Relaxed structures from a DFT study of these cases:
- Ni (Fm-3m)
- pseudomorphic Ni on monolayer h-BN

They can include metastable forms and reference structures, such as a clean host or a free molecule. Learned potentials proposed many of the starting structures, and made any amorphous part.

Whole layers (BNNi, net moment 1 μB), relaxed in r2SCAN+rVV10:
3
Lattice="2.4995 0 0 1.2497 2.1646 0 0 0 22" pbc="T T F"
B 2.245 0.147 1.558
N 0.995 0.869 1.551
Ni 1.759 1.871 4.911

Whole layers (BNNi, net moment 0.9 μB), relaxed in PBEsol:
3
Lattice="2.5037 0 0 1.2518 2.1683 0 0 0 22.037" pbc="T T F"
B 2.498 0.003 1.571
N 1.246 0.726 1.561
Ni 1.263 0.716 4.782

Whole layers (BNNi, net moment 0.9 μB), relaxed in rev-vdW-DF2:
3
Lattice="2.5093 0 0 1.2547 2.1731 0 0 0 22.0862" pbc="T T F"
N 1.257 0.721 1.542
B 1.257 2.17 1.548
Ni 1.25 0.731 4.841

Whole layers (BNNi, net moment 1 μB), relaxed in r2SCAN+rVV10:
3
Lattice="2.4995 0 0 1.2497 2.1646 0 0 0 22" pbc="T T F"
N 1.249 0.724 1.543
B 2.498 0.002 1.551
Ni 1.252 0.717 4.806

Whole layers (BNNi, net moment 1 μB), relaxed in r2SCAN+rVV10:
3
Lattice="2.4995 0 0 1.2497 2.1646 0 0 0 22" pbc="T T F"
N 1.25 0.722 1.647
B 0 0 1.661
Ni 1.25 0.722 4.592

Whole layers (BNNi2, net moment 1.3 μB), relaxed in r2SCAN+rVV10:
4
Lattice="2.4995 0 0 1.2497 2.1646 0 0 0 22" pbc="T T F"
N 1.637 1.039 1.975
B 0.387 0.318 2.076
Ni 1.637 1.039 4.102
Ni 0.387 0.318 6.059

Whole layers (BNNi2, net moment 1.3 μB), relaxed in r2SCAN+rVV10:
4
Lattice="2.4995 0 0 1.2497 2.1646 0 0 0 22" pbc="T T F"
N 1.637 1.22 1.98
B 0.387 0.498 2.082
Ni 1.637 1.219 4.099
Ni 2.886 1.941 6.051

Whole layers (BNNi2, net moment 1.2 μB), relaxed in PBEsol:
4
Lattice="2.5037 0 0 1.2518 2.1683 0 0 0 22.037" pbc="T T F"
N 1.252 0.723 2.064
B 0 0 2.188
Ni 1.252 0.723 4.132
Ni 2.504 1.445 6.072

Whole layers (BNNi2, net moment 1.2 μB), relaxed in rev-vdW-DF2:
4
Lattice="2.5093 0 0 1.2547 2.1731 0 0 0 22.0862" pbc="T T F"
N 1.255 0.724 2.037
B 1.255 2.173 2.139
Ni 1.254 0.725 4.172
Ni 2.509 1.449 6.14

Whole layers (BNNi3, net moment 2.3 μB), relaxed in r2SCAN+rVV10:
5
Lattice="2.4995 0 0 1.2497 2.1646 0 0 0 22" pbc="T T F"
N 1.249 0.722 2.009
B 2.499 0 2.11
Ni 1.25 0.722 4.137
Ni 2.5 1.443 6.121
Ni 1.25 0.721 8.103

Whole layers (BNNi3, net moment 2.4 μB), relaxed in r2SCAN+rVV10:
5
Lattice="2.4995 0 0 1.2497 2.1646 0 0 0 22" pbc="T T F"
N 1.375 0.794 2.039
B 0.125 0.072 2.138
Ni 1.375 0.794 4.177
Ni 2.624 1.515 6.151
Ni 0.124 0.072 8.116

Whole layers (BNNi3, net moment 2.3 μB), relaxed in r2SCAN+rVV10:
5
Lattice="2.4995 0 0 1.2497 2.1646 0 0 0 22" pbc="T T F"
N 1.251 0.721 2.002
B 0.001 0 2.102
Ni 1.249 0.722 4.14
Ni 2.499 0 6.13
Ni 1.249 0.722 8.113

Whole layers (BNNi3, net moment 2.4 μB), relaxed in r2SCAN+rVV10:
5
Lattice="2.4995 0 0 1.2497 2.1646 0 0 0 22" pbc="T T F"
N 1.124 0.649 2.035
B 3.624 2.092 2.133
Ni 1.125 0.649 4.18
Ni 3.625 2.093 6.158
Ni 2.375 1.371 8.122

Whole layers (BNNi3, net moment 1.9 μB), relaxed in PBEsol:
5
Lattice="2.5037 0 0 1.2518 2.1683 0 0 0 22.037" pbc="T T F"
N 1.252 0.723 2.064
B 0 0 2.186
Ni 1.252 0.723 4.131
Ni 2.504 1.446 6.099
Ni 0 0 8.037

Whole layers (BNNi3, net moment 1.9 μB), relaxed in rev-vdW-DF2:
5
Lattice="2.5093 0 0 1.2547 2.1731 0 0 0 22.0862" pbc="T T F"
N 1.254 0.724 2.022
B 0 0 2.12
Ni 1.255 0.724 4.158
Ni 2.51 1.449 6.15
Ni 0 0 8.119
